Relaxed structures: monolayer WSSe (Se side down) on Rh(110)

The learned potential PET-MAD placed the sheet on the contact. DFT then relaxed the sheet and the contact's outer planes.

The sheet on a slab of the contact (Rh54S10Se10W10), relaxed in r2SCAN+rVV10:
84
Lattice="-1.6165 8.3996 0 -9.699 -5.5997 0 0 0 26.1277" pbc="T T F"
Rh -6.735 -2.333 7.031
Rh -2.245 -0.778 7.031
Rh -6.017 0.156 7.031
Rh -9.789 1.089 7.031
Rh -1.527 1.711 7.031
Rh -5.298 2.644 7.031
Rh -9.07 3.578 7.031
Rh -0.808 4.2 7.031
Rh -4.58 5.133 7.031
Rh -8.98 -3.111 8.216
Rh -4.49 -1.555 8.216
Rh -8.262 -0.622 8.216
Rh 0 0 8.216
Rh -3.772 0.933 8.216
Rh -7.544 1.867 8.216
Rh -3.053 3.422 8.216
Rh -6.825 4.355 8.216
Rh -2.335 5.911 8.216
Rh -6.735 -2.333 9.575
Rh -2.245 -0.778 9.575
Rh -6.017 0.156 9.575
Rh -9.789 1.089 9.575
Rh -1.527 1.711 9.575
Rh -5.298 2.644 9.575
Rh -9.07 3.578 9.575
Rh -0.808 4.2 9.575
Rh -4.58 5.133 9.575
Rh -8.98 -3.111 10.924
Rh -4.49 -1.555 10.924
Rh -8.262 -0.622 10.924
Rh 0 0 10.924
Rh -3.772 0.933 10.924
Rh -7.544 1.867 10.924
Rh -3.053 3.422 10.924
Rh -6.825 4.355 10.924
Rh -2.335 5.911 10.924
Rh -6.745 -2.316 12.236
Rh -2.24 -0.786 12.222
Rh -9.794 1.091 12.236
Rh -1.51 1.706 12.239
Rh -9.068 3.582 12.222
Rh -4.578 5.118 12.238
Rh -6.035 0.17 12.256
Rh -5.29 2.634 12.258
Rh -0.809 4.2 12.257
Rh -8.89 -3.088 13.512
Rh -4.517 -1.57 13.486
Rh -8.298 -0.565 13.524
Rh -3.73 0.864 13.503
Rh -7.574 1.94 13.521
Rh -11.307 2.789 13.487
Rh -3.017 3.355 13.513
Rh -6.813 4.393 13.491
Rh -2.432 5.871 13.516
Se -8.117 -2.838 15.845
Se -4.855 -2.79 15.775
Se -9.645 -0.025 15.844
Se -6.481 -0.008 15.83
Se -3.237 0.062 15.82
Se -4.835 2.806 15.831
Se -1.615 2.819 15.818
Se -3.17 5.632 15.845
Se -8.044 2.733 15.852
Se -11.297 2.791 15.871
W -6.46 -1.873 17.524
W -3.225 -1.848 17.501
W -4.854 0.944 17.547
W -1.613 0.963 17.541
W -6.437 3.726 17.544
W -3.227 3.74 17.546
W -9.706 -1.866 17.563
W -8.064 0.898 17.59
W -9.676 3.711 17.552
W -1.577 6.529 17.572
S -6.444 5.611 19.037
S -9.693 -5.589 19.077
S -8.068 -2.81 19.064
S -9.685 -0.018 19.115
S -6.436 -0.032 19.089
S -3.228 0.001 19.052
S -8.048 2.795 19.082
S -4.839 2.805 19.083
S -1.626 2.808 19.086
S -3.241 5.622 19.058

The sheet on a slab of the contact (Rh63S10Se10W10), relaxed in r2SCAN+rVV10:
93
Lattice="-1.6165 8.3996 0 -9.699 -5.5997 0 0 0 27.4823" pbc="T T F"
Rh -8.98 -3.111 7.035
Rh -4.49 -1.555 7.035
Rh -8.262 -0.622 7.035
Rh 0 0 7.035
Rh -3.772 0.933 7.035
Rh -7.544 1.867 7.035
Rh -3.053 3.422 7.035
Rh -6.825 4.355 7.035
Rh -2.335 5.911 7.035
Rh -6.735 -2.333 8.234
Rh -2.245 -0.778 8.234
Rh -6.017 0.156 8.234
Rh -9.789 1.089 8.234
Rh -1.527 1.711 8.234
Rh -5.298 2.644 8.234
Rh -9.07 3.578 8.234
Rh -0.808 4.2 8.234
Rh -4.58 5.133 8.234
Rh -8.98 -3.111 9.597
Rh -4.49 -1.555 9.597
Rh -8.262 -0.622 9.597
Rh 0 0 9.597
Rh -3.772 0.933 9.597
Rh -7.544 1.867 9.597
Rh -3.053 3.422 9.597
Rh -6.825 4.355 9.597
Rh -2.335 5.911 9.597
Rh -6.735 -2.333 10.934
Rh -2.245 -0.778 10.934
Rh -6.017 0.156 10.934
Rh -9.789 1.089 10.934
Rh -1.527 1.711 10.934
Rh -5.298 2.644 10.934
Rh -9.07 3.578 10.934
Rh -0.808 4.2 10.934
Rh -4.58 5.133 10.934
Rh -8.98 -3.111 12.253
Rh -4.49 -1.555 12.253
Rh -8.262 -0.622 12.253
Rh 0 0 12.253
Rh -3.772 0.933 12.253
Rh -7.544 1.867 12.253
Rh -3.053 3.422 12.253
Rh -6.825 4.355 12.253
Rh -2.335 5.911 12.253
Rh -6.734 -2.34 13.588
Rh -2.239 -0.773 13.59
Rh -5.997 0.151 13.606
Rh -9.771 1.078 13.621
Rh -1.544 1.727 13.607
Rh -5.299 2.645 13.625
Rh -9.064 3.564 13.607
Rh -0.834 4.213 13.62
Rh -4.588 5.137 13.599
Rh -9.013 -3.123 14.849
Rh -4.482 -1.566 14.85
Rh -9.684 -5.563 14.857
Rh -8.243 -0.684 14.871
Rh -3.711 0.955 14.878
Rh -7.512 1.8 14.899
Rh -3.09 3.48 14.911
Rh -6.893 4.32 14.88
Rh -2.341 5.973 14.888
Se -9.328 -4.336 17.126
Se -4.456 -1.556 17.225
Se -7.71 -1.493 17.169
Se -2.887 1.215 17.193
Se -9.307 1.261 17.177
Se -6.093 1.271 17.163
Se -4.42 4.025 17.186
Se -1.259 4.045 17.176
Se -7.651 4.085 17.196
Se -2.824 6.795 17.199
W -7.701 -3.397 18.858
W -9.327 -0.604 18.892
W -6.09 -0.586 18.89
W -2.836 -0.634 18.904
W -10.913 2.178 18.893
W -7.701 2.192 18.896
W -4.479 2.185 18.908
W -1.235 2.18 18.875
W -6.055 4.979 18.92
W -2.841 4.952 18.934
S -9.305 -4.338 20.39
S -7.703 -1.545 20.403
S -4.47 -1.538 20.426
S -2.843 1.245 20.415
S -9.313 1.255 20.43
S -6.097 1.26 20.433
S -1.212 4.024 20.435
S -7.714 4.072 20.411
S -2.825 6.847 20.43
S -4.46 4.033 20.458
